Computed properties of V8Cd (I4/mmm)

This crystal was built from V8Au (I4/mmm; itself a constructed crystal) by replacing Au by Cd.

r2SCAN: meta-GGA DFT (VASP), gave the structure
PBEsol: plane-wave DFT (VASP), relaxed for itself
PET-MAD-S 1.6: machine-learned potential, relaxed for itself

Computing times, on virtual CPUs of a shared Intel Xeon server
Method | k-points | One run
r2SCAN (VASP) | 11×11×11 | not given
r2SCAN (GPAW) | 11×11×11 | 55 min on 8 CPUs
PBEsol (VASP) | 11×11×11 | not given
SCAN+rVV10 (VASP) | 11×11×11 | not given
PET-MAD-S 1.6 | n/a | under 1 s on 1 CPU
PBEsol+DMFT (w2dynamics) | 12×12×12 | not given
One run is the wall time to compute the 9-atom cell from scratch, at fixed geometry with those k-points, plus any analysis of its bands, orbitals and charges, which differs between methods. DMFT's k-points and times are for primitive cells, which can have fewer atoms, and one run covers its bands and all the iterations of its loop.

The density of states is a broadened average over interpolated bands, and can be 20% or more from the value at the Fermi level itself.

Formation energy (eV/atom): r2SCAN gives 0.094, PBEsol gives 0.095, PET-MAD-S 1.6 gives 0.080
Volume per atom (Å³): r2SCAN gives 14.10, PBEsol gives 13.74, PET-MAD-S 1.6 gives 14.26
Bulk modulus (GPa): PET-MAD-S 1.6 gives 145
Density of states at E_F (states/eV per atom): r2SCAN gives 1.23, PBEsol gives 1.30

It has no band gap in r2SCAN, and the states at the Fermi level are mainly V d. Dynamical mean-field theory (PBEsol+DMFT in w2dynamics; U = 4.9 eV and J = 0.64 eV on V d) describes the paramagnet at 600 K. Such results depend on U and J. The paramagnet is a Fermi liquid. It has a mass enhancement of 1.3 and no large unscreened d moment.

At 0 K, PET-MAD-S 1.6 finds no imaginary vibration in a supercell of 18 atoms. In r2SCAN it is unstable against its elements.

Tetragonal, I4/mmm (No. 139), with a = 9.072 Å, c = 3.083 Å
V 8h (0.322, 0.322, 0), 8i (0, 0.338, 0)
Cd 2a (0, 0, 0)